Relaxed structures: R-3m RbNdS2(10-14) on I-42d CuInSe2(110)

4 cells of RbNdS2(10-14) on 3 of CuInSe2(110), with [1-210] along [1-10]; the film is strained by −2.5% and −3.7% in the plane and +1.9% along its normal. The learned potential PET-MAD placed the film on the substrate, for up to three pairs of terminations. DFT then relaxed up to 6 Å on each side of the interface, with the rest of the substrate held and the rest of the film rigid, and the same atoms of each slab alone.

The interface (33 Cu, 33 In, 24 Nd, 24 Rb, 48 S and 66 Se atoms), relaxed in r2SCAN+rVV10:
228
Lattice="4.7131 6.689 0 -16.5965 6.689 0 0 0 53.76" pbc="T T F"
Se -14.044 7.616 6.932
Se -6.941 7.616 6.932
Se 0.162 7.616 6.932
Se -9.491 4.078 7.099
Se -2.388 4.078 7.099
Se -11.881 10.767 7.099
Cu -4.436 3.074 7.82
In -16.115 6.515 7.803
In -9.012 6.515 7.803
In -1.908 6.515 7.803
Cu -13.929 9.763 7.82
Cu -6.826 9.763 7.82
Cu -13.288 6.815 9.041
Cu -6.184 6.815 9.041
Cu 0.919 6.815 9.041
Se -5.91 4.343 9.144
Se 1.193 4.343 9.144
Se -8.3 11.032 9.144
In -1.187 3.265 9.246
In -10.681 9.954 9.246
In -3.577 9.954 9.246
Se -1.371 0.689 9.376
Se -10.864 7.378 9.376
Se -3.761 7.378 9.376
Se -14.312 7.451 11.145
Se -7.209 7.451 11.145
Se -0.105 7.451 11.145
In -4.744 3.377 11.268
In 2.359 3.377 11.268
Cu -9.502 6.684 11.252
Cu -2.399 6.684 11.252
Cu 4.705 6.684 11.252
In -7.134 10.066 11.268
Se -9.405 4.273 11.402
Se -2.302 4.273 11.402
Se -11.795 10.962 11.402
Se -1.115 0.937 13.193
Se -10.609 7.626 13.193
Se -3.506 7.626 13.193
Cu -8.298 3.344 13.316
Cu -1.195 3.345 13.316
In -13.045 6.689 13.316
In -5.942 6.689 13.316
In 1.161 6.689 13.316
Cu -10.688 10.034 13.316
Se -6.005 4.08 13.44
Se 1.099 4.08 13.44
Se -8.395 10.769 13.44
Se -9.556 4.08 15.239
Se -2.453 4.08 15.239
Se -11.946 10.769 15.239
In 0 0 15.362
Cu -4.747 3.345 15.362
Cu 2.357 3.344 15.362
In -9.493 6.689 15.362
In -2.39 6.689 15.362
Cu -7.137 10.034 15.362
Se -14.16 7.626 15.486
Se -7.057 7.626 15.486
Se 0.046 7.626 15.486
Se -5.862 4.282 17.284
Se 1.241 4.282 17.284
Se -8.252 10.971 17.284
In -8.298 3.344 17.408
In -1.195 3.345 17.408
Cu -13.045 6.689 17.408
Cu -5.942 6.689 17.408
Cu 1.161 6.689 17.408
In -10.688 10.034 17.408
Se -1.258 0.735 17.531
Se -10.751 7.424 17.531
Se -3.648 7.424 17.531
Se -14.303 7.424 19.33
Se -7.2 7.424 19.33
Se -0.096 7.424 19.33
Cu 0 0 19.453
In -4.747 3.345 19.453
In 2.357 3.344 19.453
Cu -9.493 6.689 19.453
Cu -2.39 6.689 19.453
In -7.137 10.034 19.453
Se -9.414 4.282 19.577
Se -2.311 4.282 19.577
Se -11.804 10.971 19.577
Se -1.115 0.937 21.376
Se -10.609 7.626 21.376
Se -3.506 7.626 21.376
Cu -8.298 3.344 21.499
Cu -1.195 3.345 21.499
In -13.045 6.689 21.499
In -5.942 6.689 21.499
In 1.161 6.689 21.499
Cu -10.688 10.034 21.499
Se -6.005 4.08 21.623
Se 1.099 4.08 21.623
Se -8.395 10.769 21.623
Se -2.578 4.158 23.353
Se -11.932 10.745 23.372
Se -9.485 4.046 23.488
In -9.458 6.667 23.533
Cu -14.187 9.995 23.462
Cu -7.065 9.952 23.51
In -11.844 13.328 23.467
Se -14.163 7.624 23.63
Se -0.067 7.728 23.598
In -2.507 6.768 23.66
Cu -4.887 3.477 23.767
Se -7 7.547 23.76
Se 1.224 4.336 25.246
In -1.146 3.317 25.319
Cu 1.082 6.715 25.367
Se -8.226 11.031 25.36
Se -1.331 0.744 25.511
In -10.597 10.028 25.494
Cu -13.151 6.72 25.626
Se -10.84 7.447 25.624
In -8.275 3.338 25.722
Se -5.787 4.253 25.914
Cu -5.944 6.753 25.863
Se -3.62 7.434 25.943
Cu -11.607 13.232 26.931
In -14.075 9.757 27.045
Cu -9.295 6.633 27.181
Se -11.872 10.984 27.549
Se 0.458 7.045 27.632
Se -14.277 7.33 27.617
In -7.328 10.175 27.643
Se -1.983 4.039 27.655
In -4.318 2.898 27.82
Se -9.559 4.376 27.8
Se -7.276 7.598 27.766
Cu -1.406 6.101 28.63
S -8.519 11.051 29.67
Rb -4.975 6.161 29.788
Rb -2.731 9.338 30.052
S -4.254 3.024 30.376
S -11.082 7.837 30.541
Nd -1.388 3.518 30.736
Nd 0.942 6.841 30.701
Nd -8.377 8.335 30.689
Nd -10.667 5.13 30.767
S -1.843 6.303 30.772
Rb -14.321 7.561 30.814
Rb -11.893 10.984 30.776
S 1.36 4.065 30.871
S -1.035 0.749 30.958
S -7.948 5.622 31.058
S -5.671 9.023 31.071
S -1.426 3.529 33.542
S -10.902 5.182 33.547
S 0.93 6.872 33.542
S -8.521 8.549 33.518
Rb -4.652 3.3 33.697
Nd -1.048 0.755 33.816
Nd 1.327 4.097 33.813
Rb -11.667 8.25 33.836
Nd -5.754 9.072 33.828
Nd -8.11 5.748 33.858
Rb -2.26 6.617 33.901
Rb -9.324 11.589 33.974
S -14.88 8.001 34.092
S -3.038 9.678 34.142
S -12.519 11.348 34.084
S -5.399 6.321 34.154
S -1.121 0.835 36.697
S 1.236 4.18 36.697
S -8.241 5.852 36.697
S -5.884 9.197 36.697
Rb -1.916 3.859 36.959
Rb -11.392 5.531 36.959
Nd -5.476 6.37 36.958
Rb 0.441 7.203 36.959
Nd -14.953 8.042 36.958
Rb -9.036 8.875 36.959
Nd -3.119 9.715 36.958
Nd -12.596 11.387 36.958
S -5.068 3.538 37.223
S -2.711 6.883 37.223
S -12.188 8.555 37.223
S -9.831 11.9 37.223
S -5.53 6.445 39.823
S -15.007 8.117 39.823
S -3.174 9.789 39.823
S -12.65 11.462 39.823
Rb -1.562 1.107 40.085
Nd -5.122 3.618 40.084
Rb 0.795 4.451 40.085
Rb -8.682 6.123 40.085
Nd -2.765 6.963 40.084
Nd -12.242 8.635 40.084
Rb -6.325 9.468 40.085
Nd -9.885 11.979 40.084
S -2.357 4.131 40.349
S -11.834 5.803 40.349
S -0.001 7.475 40.349
S -9.477 9.148 40.349
S -5.119 3.599 43.021
S -2.763 6.943 43.021
S -12.239 8.615 43.021
S -9.883 11.96 43.021
Nd -2.372 4.165 43.274
Nd -11.849 5.837 43.274
Rb -5.892 6.646 43.277
Nd -0.016 7.509 43.274
Rb -15.369 8.318 43.277
Nd -9.492 9.181 43.274
Rb -3.536 9.99 43.277
Rb -13.012 11.662 43.277
S -1.931 1.351 43.448
S 0.425 4.695 43.448
S -9.051 6.367 43.448
S -6.695 9.712 43.448
S -2.281 4.097 46.181
S -11.757 5.769 46.181
S 0.076 7.441 46.181
S -9.401 9.114 46.181
Nd -1.833 1.276 46.262
Nd 0.524 4.621 46.262
Nd -8.953 6.293 46.262
Nd -6.596 9.638 46.262
S 0.831 1.902 46.618
S -8.646 3.575 46.618
S 3.187 5.247 46.618
S -6.289 6.919 46.618
Rb -5.447 3.824 46.664
Rb -3.091 7.169 46.664
Rb -12.567 8.841 46.664
Rb -10.211 12.185 46.664

The strained slab of R-3m RbNdS2(10-14) alone (24 Nd, 24 Rb and 48 S atoms), relaxed in r2SCAN+rVV10:
96
Lattice="4.7131 6.689 0 -16.5965 6.689 0 0 0 30.24" pbc="T T F"
Rb -4.983 6.036 7.017
Rb -14.46 7.707 7.029
Rb -2.626 9.379 7.046
Rb -12.102 11.052 7.037
S -4.117 2.922 7.135
S -1.76 6.266 7.135
S -11.236 7.938 7.132
S -8.88 11.284 7.136
S -1.043 0.757 7.586
Nd -1.472 3.561 7.567
S 1.314 4.101 7.586
Nd -10.948 5.233 7.566
S -8.162 5.774 7.586
Nd 0.885 6.906 7.566
Nd -8.592 8.578 7.566
S -5.806 9.117 7.585
S -1.391 3.503 10.302
S -10.867 5.176 10.301
S 0.966 6.848 10.301
S -8.512 8.52 10.302
Nd -0.964 0.7 10.448
Nd 1.393 4.045 10.448
Nd -8.083 5.717 10.448
Nd -5.727 9.061 10.448
Rb -4.579 3.246 10.459
Rb -2.223 6.59 10.458
Rb -11.701 8.262 10.454
Rb -9.342 11.608 10.459
S -5.363 6.302 10.702
S -14.84 7.974 10.701
S -3.007 9.646 10.701
S -12.483 11.319 10.701
S -1.036 0.773 13.321
S 1.321 4.117 13.321
S -8.156 5.79 13.321
S -5.799 9.134 13.321
Rb -1.831 3.796 13.584
Rb -11.307 5.468 13.584
Nd -5.391 6.307 13.582
Rb 0.526 7.141 13.584
Nd -14.868 7.98 13.582
Rb -8.951 8.813 13.584
Nd -3.035 9.652 13.582
Nd -12.511 11.324 13.582
S -4.983 3.476 13.847
S -2.627 6.82 13.847
S -12.103 8.492 13.847
S -9.747 11.837 13.847
S -5.445 6.382 16.447
S -14.922 8.055 16.447
S -3.089 9.727 16.447
S -12.565 11.399 16.447
Rb -1.477 1.044 16.71
Nd -5.037 3.556 16.708
Rb 0.88 4.389 16.71
Rb -8.597 6.061 16.71
Nd -2.681 6.9 16.708
Nd -12.157 8.572 16.708
Rb -6.24 9.405 16.71
Nd -9.801 11.917 16.708
S -2.273 4.068 16.973
S -11.749 5.741 16.973
S 0.084 7.413 16.973
S -9.393 9.085 16.973
S -5.035 3.536 19.646
S -2.678 6.88 19.646
S -12.155 8.553 19.646
S -9.798 11.897 19.646
Nd -2.288 4.102 19.898
Nd -11.764 5.774 19.898
Rb -5.808 6.583 19.902
Nd 0.069 7.447 19.898
Rb -15.284 8.255 19.902
Nd -9.408 9.119 19.898
Rb -3.451 9.928 19.902
Rb -12.927 11.6 19.902
S -1.847 1.288 20.073
S 0.51 4.633 20.073
S -8.967 6.305 20.073
S -6.61 9.649 20.073
S -2.196 4.034 22.805
S -11.673 5.707 22.805
S 0.161 7.379 22.805
S -9.316 9.051 22.805
Nd -1.748 1.214 22.886
Nd 0.609 4.558 22.886
Nd -8.868 6.231 22.886
Nd -6.511 9.575 22.886
S 0.915 1.84 23.242
S -8.561 3.512 23.242
S 3.272 5.184 23.242
S -6.205 6.857 23.242
Rb -5.363 3.761 23.289
Rb -3.006 7.106 23.289
Rb -12.483 8.778 23.289
Rb -10.126 12.123 23.289
